Relaxed surfaces of Sc3AlN2 (P63/mmc)

Miller indices refer to the conventional cell with roughly a = 3.2 Å, c = 19.7 Å. A slab's termination, or an adsorbate's site, needn't be the most stable one. Unless it was free, the lattice is the bulk crystal's, which may come from another functional.

A (10-10) slab (6 Al, 12 N and 18 Sc atoms), relaxed in RPBE:
36
Lattice="3.2324 0 0 0 19.8863 0 0 0 26.0974" pbc="T T F"
Al 0 4.972 8.007
Sc 1.616 2.51 8.528
Sc 1.616 7.433 8.528
N 0 1.366 9.37
N 0 8.577 9.37
Sc 1.616 0.075 10.366
Al 1.616 4.972 10.443
Sc 1.616 9.868 10.366
N 0 11.24 11.178
N 0 18.59 11.178
Sc 0 2.574 11.255
Sc 0 7.369 11.255
Sc 1.616 12.411 12.014
Sc 1.616 17.419 12.014
N 1.616 1.359 12.158
N 1.616 8.584 12.158
Sc 0 0 13.049
Al 0 4.972 13.013
Sc 0 9.943 13.049
Al 0 14.915 13.085
N 1.616 11.302 13.94
N 1.616 18.527 13.94
Sc 1.616 2.467 14.083
Sc 1.616 7.476 14.083
Sc 0 12.517 14.843
Sc 0 17.312 14.843
N 0 1.296 14.92
N 0 8.647 14.92
Sc 1.616 10.018 15.732
Al 1.616 14.915 15.654
Sc 1.616 19.811 15.732
N 0 11.309 16.727
N 0 18.52 16.727
Sc 1.616 12.453 17.57
Sc 1.616 17.376 17.57
Al 0 14.915 18.091

A (10-10) slab with H added as an adsorbate (12 Al, 1 H, 24 N and 36 Sc atoms), relaxed in RPBE with the first 56 atoms held:
73
Lattice="6.4648 0 0 0 19.8863 0 0 0 26.0974" pbc="T T F"
Al 0 4.972 6.757
Al 3.232 4.972 6.757
Sc 1.616 2.51 7.278
Sc 4.849 2.51 7.278
Sc 1.616 7.433 7.278
Sc 4.849 7.433 7.278
N 0 1.366 8.12
N 3.232 1.366 8.12
N 0 8.577 8.12
N 3.232 8.577 8.12
Sc 1.616 0.075 9.116
Sc 4.849 0.075 9.116
Sc 1.616 9.868 9.116
Sc 4.849 9.868 9.116
Al 1.616 4.972 9.193
Al 4.849 4.972 9.193
N 0 11.24 9.928
N 3.232 11.24 9.928
N 0 18.59 9.928
N 3.232 18.59 9.928
Sc 0 2.574 10.005
Sc 3.232 2.574 10.005
Sc 0 7.369 10.005
Sc 3.232 7.369 10.005
Sc 1.616 12.411 10.764
Sc 4.849 12.411 10.764
Sc 1.616 17.419 10.764
Sc 4.849 17.419 10.764
N 1.616 1.359 10.908
N 4.849 1.359 10.908
N 1.616 8.584 10.908
N 4.849 8.584 10.908
Sc 0 0 11.799
Sc 3.232 0 11.799
Al 0 4.972 11.763
Al 3.232 4.972 11.763
Sc 0 9.943 11.799
Sc 3.232 9.943 11.799
Al 0 14.915 11.835
Al 3.232 14.915 11.835
N 1.616 11.302 12.69
N 4.849 11.302 12.69
N 1.616 18.527 12.69
N 4.849 18.527 12.69
Sc 1.616 2.467 12.833
Sc 4.849 2.467 12.833
Sc 1.616 7.476 12.833
Sc 4.849 7.476 12.833
Sc 0 12.517 13.593
Sc 3.232 12.517 13.593
Sc 0 17.312 13.593
Sc 3.232 17.312 13.593
N 0 1.296 13.67
N 3.232 1.296 13.67
N 0 8.647 13.67
N 3.232 8.647 13.67
Al 1.591 14.906 14.407
Al 4.874 14.906 14.407
Sc 1.621 10.024 14.491
Sc 4.844 10.024 14.491
Sc 1.616 19.814 14.482
Sc 4.849 19.814 14.482
N 0 11.32 15.449
N 3.232 11.291 15.495
N 0 18.521 15.474
N 3.232 18.532 15.485
Sc 1.607 12.472 16.306
Sc 4.858 12.472 16.306
Sc 1.62 17.385 16.323
Sc 4.845 17.385 16.323
Al 3.233 14.936 16.773
Al 0 14.99 16.777
H 0 13.31 17.527

A (10-10) slab with H added as an adsorbate (12 Al, 1 H, 24 N and 36 Sc atoms), relaxed in RPBE with the first 56 atoms held:
73
Lattice="6.4648 0 0 0 19.8863 0 0 0 26.0974" pbc="T T F"
Al 0 4.972 6.757
Al 3.232 4.972 6.757
Sc 1.616 2.51 7.278
Sc 4.849 2.51 7.278
Sc 1.616 7.433 7.278
Sc 4.849 7.433 7.278
N 0 1.366 8.12
N 3.232 1.366 8.12
N 0 8.577 8.12
N 3.232 8.577 8.12
Sc 1.616 0.075 9.116
Sc 4.849 0.075 9.116
Sc 1.616 9.868 9.116
Sc 4.849 9.868 9.116
Al 1.616 4.972 9.193
Al 4.849 4.972 9.193
N 0 11.24 9.928
N 3.232 11.24 9.928
N 0 18.59 9.928
N 3.232 18.59 9.928
Sc 0 2.574 10.005
Sc 3.232 2.574 10.005
Sc 0 7.369 10.005
Sc 3.232 7.369 10.005
Sc 1.616 12.411 10.764
Sc 4.849 12.411 10.764
Sc 1.616 17.419 10.764
Sc 4.849 17.419 10.764
N 1.616 1.359 10.908
N 4.849 1.359 10.908
N 1.616 8.584 10.908
N 4.849 8.584 10.908
Sc 0 0 11.799
Sc 3.232 0 11.799
Al 0 4.972 11.763
Al 3.232 4.972 11.763
Sc 0 9.943 11.799
Sc 3.232 9.943 11.799
Al 0 14.915 11.835
Al 3.232 14.915 11.835
N 1.616 11.302 12.69
N 4.849 11.302 12.69
N 1.616 18.527 12.69
N 4.849 18.527 12.69
Sc 1.616 2.467 12.833
Sc 4.849 2.467 12.833
Sc 1.616 7.476 12.833
Sc 4.849 7.476 12.833
Sc 0 12.517 13.593
Sc 3.232 12.517 13.593
Sc 0 17.312 13.593
Sc 3.232 17.312 13.593
N 0 1.296 13.67
N 3.232 1.296 13.67
N 0 8.647 13.67
N 3.232 8.647 13.67
Al 1.616 14.902 14.4
Al 4.849 14.929 14.439
Sc 1.616 10.019 14.487
Sc 4.849 10.019 14.482
Sc 1.616 19.801 14.488
Sc 4.849 19.82 14.475
N 0.018 11.309 15.483
N 3.215 11.309 15.483
N 0.012 18.508 15.482
N 3.22 18.508 15.482
Sc 1.616 12.473 16.304
Sc 4.849 12.457 16.295
Sc 1.616 17.338 16.323
Sc 4.849 17.406 16.323
Al 3.35 14.92 16.886
Al 6.348 14.92 16.886
H 4.849 13.904 17.729

A (10-10) slab with OH added as an adsorbate (12 Al, 1 H, 24 N, 1 O and 36 Sc atoms), relaxed in RPBE with the first 56 atoms held:
74
Lattice="6.4648 0 0 0 19.8863 0 0 0 26.0974" pbc="T T F"
Al 0 4.972 6.757
Al 3.232 4.972 6.757
Sc 1.616 2.51 7.278
Sc 4.849 2.51 7.278
Sc 1.616 7.433 7.278
Sc 4.849 7.433 7.278
N 0 1.366 8.12
N 3.232 1.366 8.12
N 0 8.577 8.12
N 3.232 8.577 8.12
Sc 1.616 0.075 9.116
Sc 4.849 0.075 9.116
Sc 1.616 9.868 9.116
Sc 4.849 9.868 9.116
Al 1.616 4.972 9.193
Al 4.849 4.972 9.193
N 0 11.24 9.928
N 3.232 11.24 9.928
N 0 18.59 9.928
N 3.232 18.59 9.928
Sc 0 2.574 10.005
Sc 3.232 2.574 10.005
Sc 0 7.369 10.005
Sc 3.232 7.369 10.005
Sc 1.616 12.411 10.764
Sc 4.849 12.411 10.764
Sc 1.616 17.419 10.764
Sc 4.849 17.419 10.764
N 1.616 1.359 10.908
N 4.849 1.359 10.908
N 1.616 8.584 10.908
N 4.849 8.584 10.908
Sc 0 0 11.799
Sc 3.232 0 11.799
Al 0 4.972 11.763
Al 3.232 4.972 11.763
Sc 0 9.943 11.799
Sc 3.232 9.943 11.799
Al 0 14.915 11.835
Al 3.232 14.915 11.835
N 1.616 11.302 12.69
N 4.849 11.302 12.69
N 1.616 18.527 12.69
N 4.849 18.527 12.69
Sc 1.616 2.467 12.833
Sc 4.849 2.467 12.833
Sc 1.616 7.476 12.833
Sc 4.849 7.476 12.833
Sc 0 12.517 13.593
Sc 3.232 12.517 13.593
Sc 0 17.312 13.593
Sc 3.232 17.312 13.593
N 0 1.296 13.67
N 3.232 1.296 13.67
N 0 8.647 13.67
N 3.232 8.647 13.67
Al 1.659 14.925 14.259
Al 4.806 14.925 14.259
Sc 1.614 10.014 14.478
Sc 4.851 10.014 14.478
Sc 1.625 19.805 14.489
Sc 4.84 19.805 14.489
N 0 18.533 15.352
N 0 11.287 15.489
N 3.232 11.301 15.483
N 3.232 18.56 15.508
Sc 1.621 12.433 16.312
Sc 4.844 12.433 16.312
Al 0 14.849 16.429
Sc 1.527 17.465 16.455
Sc 4.937 17.465 16.455
Al 3.232 14.957 16.65
O 0 17.764 17.993
H 0 17.178 18.766

A (10-10) slab with OH added as an adsorbate (12 Al, 1 H, 24 N, 1 O and 36 Sc atoms), relaxed in RPBE with the first 56 atoms held:
74
Lattice="6.4648 0 0 0 19.8863 0 0 0 26.0974" pbc="T T F"
Al 0 4.972 6.757
Al 3.232 4.972 6.757
Sc 1.616 2.51 7.278
Sc 4.849 2.51 7.278
Sc 1.616 7.433 7.278
Sc 4.849 7.433 7.278
N 0 1.366 8.12
N 3.232 1.366 8.12
N 0 8.577 8.12
N 3.232 8.577 8.12
Sc 1.616 0.075 9.116
Sc 4.849 0.075 9.116
Sc 1.616 9.868 9.116
Sc 4.849 9.868 9.116
Al 1.616 4.972 9.193
Al 4.849 4.972 9.193
N 0 11.24 9.928
N 3.232 11.24 9.928
N 0 18.59 9.928
N 3.232 18.59 9.928
Sc 0 2.574 10.005
Sc 3.232 2.574 10.005
Sc 0 7.369 10.005
Sc 3.232 7.369 10.005
Sc 1.616 12.411 10.764
Sc 4.849 12.411 10.764
Sc 1.616 17.419 10.764
Sc 4.849 17.419 10.764
N 1.616 1.359 10.908
N 4.849 1.359 10.908
N 1.616 8.584 10.908
N 4.849 8.584 10.908
Sc 0 0 11.799
Sc 3.232 0 11.799
Al 0 4.972 11.763
Al 3.232 4.972 11.763
Sc 0 9.943 11.799
Sc 3.232 9.943 11.799
Al 0 14.915 11.835
Al 3.232 14.915 11.835
N 1.616 11.302 12.69
N 4.849 11.302 12.69
N 1.616 18.527 12.69
N 4.849 18.527 12.69
Sc 1.616 2.467 12.833
Sc 4.849 2.467 12.833
Sc 1.616 7.476 12.833
Sc 4.849 7.476 12.833
Sc 0 12.517 13.593
Sc 3.232 12.517 13.593
Sc 0 17.312 13.593
Sc 3.232 17.312 13.593
N 0 1.296 13.67
N 3.232 1.296 13.67
N 0 8.647 13.67
N 3.232 8.647 13.67
Al 1.574 14.906 14.426
Al 4.891 14.906 14.427
Sc 1.619 10.024 14.488
Sc 4.846 10.024 14.488
Sc 1.616 19.815 14.48
Sc 4.849 19.815 14.48
N 0 11.316 15.442
N 3.233 11.288 15.506
N 0 18.521 15.473
N 3.232 18.542 15.491
Sc 1.608 12.459 16.32
Sc 4.857 12.459 16.32
Sc 1.622 17.396 16.322
Sc 4.843 17.396 16.322
Al 3.232 14.935 16.744
Al 0 15.044 16.8
O 0 13.252 17.743
H 6.464 13.37 18.706

A (10-10) slab with OH added as an adsorbate (12 Al, 1 H, 24 N, 1 O and 36 Sc atoms), relaxed in RPBE with the first 56 atoms held:
74
Lattice="6.4648 0 0 0 19.8863 0 0 0 26.0974" pbc="T T F"
Al 0 4.972 6.757
Al 3.232 4.972 6.757
Sc 1.616 2.51 7.278
Sc 4.849 2.51 7.278
Sc 1.616 7.433 7.278
Sc 4.849 7.433 7.278
N 0 1.366 8.12
N 3.232 1.366 8.12
N 0 8.577 8.12
N 3.232 8.577 8.12
Sc 1.616 0.075 9.116
Sc 4.849 0.075 9.116
Sc 1.616 9.868 9.116
Sc 4.849 9.868 9.116
Al 1.616 4.972 9.193
Al 4.849 4.972 9.193
N 0 11.24 9.928
N 3.232 11.24 9.928
N 0 18.59 9.928
N 3.232 18.59 9.928
Sc 0 2.574 10.005
Sc 3.232 2.574 10.005
Sc 0 7.369 10.005
Sc 3.232 7.369 10.005
Sc 1.616 12.411 10.764
Sc 4.849 12.411 10.764
Sc 1.616 17.419 10.764
Sc 4.849 17.419 10.764
N 1.616 1.359 10.908
N 4.849 1.359 10.908
N 1.616 8.584 10.908
N 4.849 8.584 10.908
Sc 0 0 11.799
Sc 3.232 0 11.799
Al 0 4.972 11.763
Al 3.232 4.972 11.763
Sc 0 9.943 11.799
Sc 3.232 9.943 11.799
Al 0 14.915 11.835
Al 3.232 14.915 11.835
N 1.616 11.302 12.69
N 4.849 11.302 12.69
N 1.616 18.527 12.69
N 4.849 18.527 12.69
Sc 1.616 2.467 12.833
Sc 4.849 2.467 12.833
Sc 1.616 7.476 12.833
Sc 4.849 7.476 12.833
Sc 0 12.517 13.593
Sc 3.232 12.517 13.593
Sc 0 17.312 13.593
Sc 3.232 17.312 13.593
N 0 1.296 13.67
N 3.232 1.296 13.67
N 0 8.647 13.67
N 3.232 8.647 13.67
Al 1.616 14.928 14.269
Al 4.849 14.902 14.293
Sc 1.616 10.022 14.489
Sc 4.849 10.017 14.484
Sc 1.616 19.815 14.477
Sc 4.849 19.813 14.479
N 3.26 11.296 15.428
N 6.437 11.296 15.428
N 3.234 18.531 15.483
N 6.463 18.531 15.483
Sc 4.849 12.393 16.344
Sc 1.616 17.391 16.308
Sc 4.849 17.385 16.309
Sc 1.616 12.33 16.53
Al 0.016 14.907 16.6
Al 3.216 14.907 16.6
O 1.616 11.709 18.365
H 1.616 12.025 19.276

A (10-10) slab (12 Al, 24 N and 36 Sc atoms), relaxed in RPBE with the first 56 atoms held:
72
Lattice="6.4648 0 0 0 19.8863 0 0 0 26.0974" pbc="T T F"
Al 0 4.972 6.757
Al 3.232 4.972 6.757
Sc 1.616 2.51 7.278
Sc 4.849 2.51 7.278
Sc 1.616 7.433 7.278
Sc 4.849 7.433 7.278
N 0 1.366 8.12
N 3.232 1.366 8.12
N 0 8.577 8.12
N 3.232 8.577 8.12
Sc 1.616 0.075 9.116
Sc 4.849 0.075 9.116
Sc 1.616 9.868 9.116
Sc 4.849 9.868 9.116
Al 1.616 4.972 9.193
Al 4.849 4.972 9.193
N 0 11.24 9.928
N 3.232 11.24 9.928
N 0 18.59 9.928
N 3.232 18.59 9.928
Sc 0 2.574 10.005
Sc 3.232 2.574 10.005
Sc 0 7.369 10.005
Sc 3.232 7.369 10.005
Sc 1.616 12.411 10.764
Sc 4.849 12.411 10.764
Sc 1.616 17.419 10.764
Sc 4.849 17.419 10.764
N 1.616 1.359 10.908
N 4.849 1.359 10.908
N 1.616 8.584 10.908
N 4.849 8.584 10.908
Sc 0 0 11.799
Sc 3.232 0 11.799
Al 0 4.972 11.763
Al 3.232 4.972 11.763
Sc 0 9.943 11.799
Sc 3.232 9.943 11.799
Al 0 14.915 11.835
Al 3.232 14.915 11.835
N 1.616 11.302 12.69
N 4.849 11.302 12.69
N 1.616 18.527 12.69
N 4.849 18.527 12.69
Sc 1.616 2.467 12.833
Sc 4.849 2.467 12.833
Sc 1.616 7.476 12.833
Sc 4.849 7.476 12.833
Sc 0 12.517 13.593
Sc 3.232 12.517 13.593
Sc 0 17.312 13.593
Sc 3.232 17.312 13.593
N 0 1.296 13.67
N 3.232 1.296 13.67
N 0 8.647 13.67
N 3.232 8.647 13.67
Al 1.625 14.915 14.404
Al 4.84 14.915 14.404
Sc 1.616 10.019 14.482
Sc 4.849 10.019 14.482
Sc 1.616 19.811 14.482
Sc 4.849 19.811 14.482
N 0 11.306 15.478
N 3.232 11.31 15.474
N 0 18.523 15.48
N 3.232 18.519 15.474
Sc 1.618 12.453 16.319
Sc 4.847 12.453 16.319
Sc 1.617 17.377 16.319
Sc 4.848 17.377 16.319
Al 0 14.915 16.815
Al 3.232 14.915 16.849

A (10-10) slab with N added as an adsorbate (12 Al, 25 N and 36 Sc atoms), relaxed in RPBE with the first 56 atoms held:
73
Lattice="6.4648 0 0 0 19.8863 0 0 0 26.0974" pbc="T T F"
Al 0 4.972 6.757
Al 3.232 4.972 6.757
Sc 1.616 2.51 7.278
Sc 4.849 2.51 7.278
Sc 1.616 7.433 7.278
Sc 4.849 7.433 7.278
N 0 1.366 8.12
N 3.232 1.366 8.12
N 0 8.577 8.12
N 3.232 8.577 8.12
Sc 1.616 0.075 9.116
Sc 4.849 0.075 9.116
Sc 1.616 9.868 9.116
Sc 4.849 9.868 9.116
Al 1.616 4.972 9.193
Al 4.849 4.972 9.193
N 0 11.24 9.928
N 3.232 11.24 9.928
N 0 18.59 9.928
N 3.232 18.59 9.928
Sc 0 2.574 10.005
Sc 3.232 2.574 10.005
Sc 0 7.369 10.005
Sc 3.232 7.369 10.005
Sc 1.616 12.411 10.764
Sc 4.849 12.411 10.764
Sc 1.616 17.419 10.764
Sc 4.849 17.419 10.764
N 1.616 1.359 10.908
N 4.849 1.359 10.908
N 1.616 8.584 10.908
N 4.849 8.584 10.908
Sc 0 0 11.799
Sc 3.232 0 11.799
Al 0 4.972 11.763
Al 3.232 4.972 11.763
Sc 0 9.943 11.799
Sc 3.232 9.943 11.799
Al 0 14.915 11.835
Al 3.232 14.915 11.835
N 1.616 11.302 12.69
N 4.849 11.302 12.69
N 1.616 18.527 12.69
N 4.849 18.527 12.69
Sc 1.616 2.467 12.833
Sc 4.849 2.467 12.833
Sc 1.616 7.476 12.833
Sc 4.849 7.476 12.833
Sc 0 12.517 13.593
Sc 3.232 12.517 13.593
Sc 0 17.312 13.593
Sc 3.232 17.312 13.593
N 0 1.296 13.67
N 3.232 1.296 13.67
N 0 8.647 13.67
N 3.232 8.647 13.67
Al 1.544 14.932 14.379
Al 4.921 14.932 14.379
Sc 1.627 10.039 14.51
Sc 4.838 10.039 14.51
Sc 1.619 19.814 14.479
Sc 4.846 19.814 14.479
N 0 11.296 15.373
N 3.232 11.266 15.449
N 0 18.514 15.478
N 3.232 18.541 15.494
Sc 1.617 17.393 16.312
Sc 4.848 17.393 16.312
Sc 1.522 12.471 16.425
Sc 4.943 12.471 16.425
Al 3.232 14.966 16.632
Al 0 15.005 17.163
N 0 13.218 17.542

A (10-10) slab with N4Sc10 beyond the crystal's formula (14 Al, 32 N and 52 Sc atoms), relaxed in r2SCAN:
98
Lattice="3.196 0 0 0 39.4237 0 0 0 25.9711" pbc="T T F"
Sc 0 9.939 7.451
Sc 0 19.87 7.59
Sc 0 39.245 7.616
Sc 0 29.515 7.75
Sc 1.598 7.316 8.246
N 1.598 11.178 8.235
Sc 1.598 2.461 8.335
N 1.598 18.606 8.343
N 1.598 38.033 8.433
Sc 1.598 22.428 8.485
N 1.598 30.75 8.538
Sc 1.598 26.934 8.566
Al 0 4.902 8.949
N 0 8.562 9.116
Sc 0 12.4 9.123
N 0 1.248 9.239
Sc 0 17.362 9.195
N 0 21.215 9.304
N 0 28.116 9.419
Sc 0 31.966 9.434
Sc 0 36.84 9.361
Sc 1.598 9.88 10.082
Al 1.598 14.861 10.196
Sc 1.598 19.838 10.233
Sc 1.598 39.374 10.247
Al 1.598 24.651 10.394
Sc 1.598 29.471 10.397
Al 1.598 34.42 10.356
Sc 0 7.391 11.01
N 0 11.247 10.955
Sc 0 2.469 11.096
Al 1.598 4.933 11.099
N 0 18.451 11.067
N 0 38.038 11.166
Sc 0 22.29 11.264
Sc 0 26.985 11.342
N 0 30.828 11.277
N 1.598 8.586 11.921
Sc 1.598 12.402 11.868
Sc 1.598 17.264 11.942
N 1.598 1.305 12.04
N 1.598 21.074 12.125
Sc 1.598 36.902 12.119
N 1.598 28.171 12.241
Sc 1.598 31.996 12.196
Al 0 34.455 12.648
Al 0 14.82 12.709
Sc 0 9.912 12.828
Sc 0 0 12.986
Sc 0 19.712 12.986
Sc 0 29.511 13.144
Al 0 4.968 13.323
Al 0 24.603 13.262
N 1.598 11.253 13.73
Sc 1.598 7.428 13.775
N 1.598 18.35 13.846
Sc 1.598 2.522 13.852
N 1.598 38.118 13.932
Sc 1.598 22.16 14.029
Sc 1.598 27.022 14.103
N 1.598 30.838 14.051
Sc 0 12.439 14.629
N 0 8.596 14.694
Sc 0 17.133 14.707
N 0 1.386 14.805
N 0 20.973 14.904
Al 1.598 34.491 14.872
Sc 0 36.955 14.875
N 0 28.177 15.017
Sc 0 32.033 14.962
Al 1.598 5.004 15.615
Sc 1.598 9.953 15.574
Al 1.598 14.773 15.577
Sc 1.598 0.049 15.724
Sc 1.598 19.586 15.738
Al 1.598 24.563 15.775
Sc 1.598 29.544 15.889
Sc 0 7.458 16.537
Sc 0 2.584 16.61
N 0 11.307 16.552
N 0 18.209 16.667
N 0 38.175 16.732
Sc 0 22.062 16.776
Sc 0 27.024 16.848
N 0 30.862 16.855
Al 0 34.521 17.022
N 1.598 8.674 17.433
Sc 1.598 12.49 17.405
N 1.598 1.391 17.538
Sc 1.598 16.996 17.486
N 1.598 20.817 17.628
Sc 1.598 36.963 17.637
N 1.598 28.245 17.737
Sc 1.598 32.108 17.725
Sc 0 9.908 18.222
Sc 0 0.179 18.355
Sc 0 19.554 18.381
Sc 0 29.485 18.52

A (10-10) slab with N4Sc8 beyond the crystal's formula (6 Al, 16 N and 26 Sc atoms), relaxed in r2SCAN:
48
Lattice="3.196 0 0 0 19.7118 0 0 0 25.9711" pbc="T T F"
Sc 0 0.077 7.596
Sc 0 9.779 7.596
N 1.598 11.034 8.366
N 1.598 18.534 8.366
Sc 1.598 2.65 8.451
Sc 1.598 7.206 8.451
Sc 0 12.268 9.234
Sc 0 17.299 9.234
N 0 1.449 9.289
N 0 8.407 9.289
Sc 1.598 0.083 10.237
Sc 1.598 9.773 10.237
Al 1.598 4.928 10.322
Al 1.598 14.784 10.269
N 0 11.155 11.09
N 0 18.413 11.09
Sc 0 2.56 11.226
Sc 0 7.296 11.226
Sc 1.598 12.333 11.98
Sc 1.598 17.235 11.98
N 1.598 1.355 12.106
N 1.598 8.501 12.106
Al 0 14.784 12.792
Sc 0 0 12.986
Sc 0 9.856 12.986
Al 0 4.928 13.179
N 1.598 11.211 13.865
N 1.598 18.357 13.865
Sc 1.598 2.477 13.991
Sc 1.598 7.379 13.991
Sc 0 12.416 14.745
Sc 0 17.152 14.745
N 0 1.299 14.881
N 0 8.557 14.881
Al 1.598 14.784 15.649
Al 1.598 4.928 15.702
Sc 1.598 9.939 15.734
Sc 1.598 19.629 15.734
Sc 0 2.412 16.737
Sc 0 7.443 16.737
N 0 11.305 16.682
N 0 18.263 16.682
Sc 1.598 12.506 17.521
Sc 1.598 17.062 17.521
N 1.598 1.178 17.606
N 1.598 8.678 17.606
Sc 0 9.933 18.375
Sc 0 19.635 18.375
